Relaxed point defects in MgAl2Ge2Se6 (I-42m)

Each is one defect in a periodic cell, named by the atoms that it adds and removes. Nearby atoms may have rearranged, and its site needn't be the most stable one. Unless it was free, the lattice is the bulk crystal's, which may come from another functional.

One Ge vacancy (Al12Ge11Mg6Se36, charge -2), relaxed in r2SCAN+rVV10:
65
Lattice="-11.1988 0 0 0 11.1988 0 -5.5994 5.5994 -14.8198" pbc="T T T"
Al -11.224 8.514 -14.801
Al -13.881 11.172 -14.802
Al -8.554 11.186 -14.81
Al -11.212 13.84 -14.809
Se -12.749 7.093 -13.87
Se -15.302 9.646 -13.871
Se -7.117 12.726 -13.72
Se -9.669 15.276 -13.721
Se -9.918 9.925 -13.271
Se -12.471 12.475 -13.269
Ge -8.087 8.134 -12.721
Ge -14.261 14.31 -12.72
Mg -11.277 5.674 -12.464
Mg -5.52 11.119 -12.464
Ge -8.725 13.67 -11.975
Se -4.436 6.761 -11.426
Se -6.922 15.473 -11.439
Se -9.697 7.129 -10.999
Se -7.098 9.697 -10.972
Se -15.265 12.699 -10.997
Se -12.698 15.295 -10.969
Al -14.213 5.645 -9.949
Al -8.261 5.597 -9.904
Al -5.551 8.183 -9.948
Al -5.601 14.133 -9.903
Se -9.688 4.056 -8.777
Se -12.744 7.141 -8.786
Se -4.053 9.652 -8.787
Se -7.141 12.707 -8.776
Se -4.318 4.293 -8.349
Se -6.904 6.881 -8.348
Ge -8.692 8.682 -7.798
Ge -13.714 13.706 -7.799
Mg -11.225 5.608 -7.435
Mg -5.589 11.168 -7.436
Ge -8.094 3.103 -7.025
Ge -3.101 8.096 -7.026
Se -12.481 9.914 -6.451
Se -9.898 12.495 -6.455
Se -12.731 4.084 -6.036
Se -9.673 7.102 -6.038
Se -7.113 9.663 -6.036
Se -4.094 12.72 -6.04
Al -11.173 2.678 -4.911
Al -11.197 8.539 -4.918
Al -8.516 11.223 -4.91
Al -2.657 11.198 -4.918
Se -7.099 1.541 -3.787
Se -9.654 4.093 -3.788
Se -1.517 7.101 -3.799
Se -4.095 9.678 -3.798
Se -9.915 9.936 -3.408
Se -12.458 12.477 -3.407
Ge -3.086 3.105 -2.876
Ge -8.087 8.108 -2.877
Mg -11.147 5.602 -2.375
Mg -5.592 11.247 -2.374
Ge -2.511 8.684 -2.052
Ge -8.635 2.558 -1.898
Se -6.824 4.371 -1.554
Se -4.321 6.876 -1.541
Se -3.99 1.565 -1.111
Se -1.532 4.058 -1.111
Se -9.631 7.206 -1.114
Se -7.139 9.665 -1.111

One Ge vacancy (Al12Ge11Mg6Se36, charge -1, atomic moments summing to 0.6 μB), relaxed in r2SCAN+rVV10:
65
Lattice="-11.1988 0 0 0 11.1988 0 -5.5994 5.5994 -14.8198" pbc="T T T"
Al -8.53 11.205 -14.784
Al -11.191 13.864 -14.783
Se -12.829 7.178 -13.909
Se -15.217 9.565 -13.909
Se -7.086 12.713 -13.675
Se -9.681 15.308 -13.675
Se -9.926 9.924 -13.284
Se -12.471 12.467 -13.284
Ge -8.106 8.103 -12.731
Ge -14.291 14.288 -12.727
Mg -11.321 5.711 -12.421
Mg -5.484 11.074 -12.421
Ge -8.717 13.677 -11.932
Se -4.441 6.754 -11.419
Se -6.921 15.474 -11.424
Se -9.71 7.143 -10.99
Se -7.099 9.667 -10.996
Se -15.251 12.684 -10.987
Se -12.727 15.295 -10.993
Al -14.229 5.633 -9.932
Al -8.278 5.591 -9.895
Al -5.563 8.166 -9.932
Al -5.606 14.118 -9.895
Se -9.714 4.05 -8.782
Se -12.744 7.125 -8.785
Se -4.071 9.65 -8.785
Se -7.146 12.682 -8.781
Se -4.328 4.278 -8.34
Se -6.918 6.869 -8.34
Ge -8.693 8.679 -7.78
Ge -13.718 13.703 -7.783
Mg -11.229 5.605 -7.41
Mg -5.591 11.165 -7.41
Ge -8.105 3.093 -7.046
Ge -3.102 8.093 -7.032
Se -12.475 9.919 -6.467
Se -9.915 12.479 -6.481
Se -12.746 4.078 -6.013
Se -9.671 7.106 -6.012
Se -7.117 9.647 -6.011
Se -4.089 12.722 -6.014
Al -11.176 2.661 -4.932
Al -11.206 8.55 -4.922
Al -8.533 11.219 -4.931
Al -2.645 11.189 -4.923
Se -7.081 1.542 -3.845
Se -9.654 4.114 -3.846
Se -1.536 7.117 -3.805
Se -4.078 9.66 -3.805
Se -9.932 9.957 -3.392
Se -12.439 12.463 -3.391
Ge -3.027 3.087 -2.826
Ge -8.109 8.171 -2.825
Mg -11.161 5.618 -2.444
Mg -5.577 11.235 -2.443
Ge -8.631 2.566 -2.035
Ge -2.497 8.699 -2.04
Se -6.806 4.389 -1.637
Se -4.302 6.894 -1.51
Se -4.018 1.542 -1.087
Se -1.469 4.072 -1.062
Se -9.655 7.176 -1.088
Se -7.123 9.728 -1.061
Al -5.618 2.979 -0.037
Al -8.217 5.577 -0.037
